Relaxed structures from a DFT study of the gas-phase protolysis TaCl5 + (CH3)3CNH2 → Ta((CH3)3CNH)Cl4 + HCl

They can include metastable forms and fragments. Learned potentials proposed many of the starting structures.

A free molecule (4 C, 4 Cl, 10 H, 1 N and 1 Ta atoms, singlet), relaxed in ωB97X-D3(BJ):
20
pbc="F F F"
Ta 0.169 -0.376 2.477
C 1.13 0.122 -1.73
H 1.855 0.918 -1.497
H 0.731 0.311 -2.738
H 1.657 -0.846 -1.75
C -0.011 0.103 -0.704
C -0.989 -1.026 -1.039
H -0.471 -1.998 -1.034
H -1.418 -0.866 -2.041
H -1.815 -1.069 -0.317
C -0.71 1.466 -0.684
H -1.132 1.685 -1.677
H 0.006 2.262 -0.427
H -1.528 1.485 0.048
N 0.616 -0.157 0.625
H 1.623 -0.255 0.532
Cl 2.418 -0.716 3.011
Cl 0.229 1.587 3.689
Cl -2.107 -0.068 2.176
Cl -0.254 -2.563 3.082

The reactants' complex (4 C, 5 Cl, 11 H, 1 N and 1 Ta atoms, singlet), relaxed in ωB97X-D3(BJ):
22
pbc="F F F"
Ta -0.633 -0.236 2.526
Cl 0.092 -2.456 2.77
Cl 1.562 0.493 2.803
Cl -1.243 1.932 1.967
Cl -2.633 -1.002 1.611
Cl -1.304 -0.098 4.692
C 1.106 1.314 -0.637
H 2.117 1.008 -0.323
H 0.69 1.971 0.137
H 1.2 1.891 -1.57
C 0.217 0.095 -0.883
C 0.839 -0.794 -1.968
H 0.226 -1.693 -2.147
H 0.913 -0.242 -2.918
H 1.855 -1.116 -1.685
C -1.201 0.495 -1.29
H -1.835 -0.393 -1.436
H -1.166 1.048 -2.241
H -1.676 1.134 -0.535
N 0.152 -0.727 0.379
H 1.096 -1.049 0.583
H -0.372 -1.574 0.165
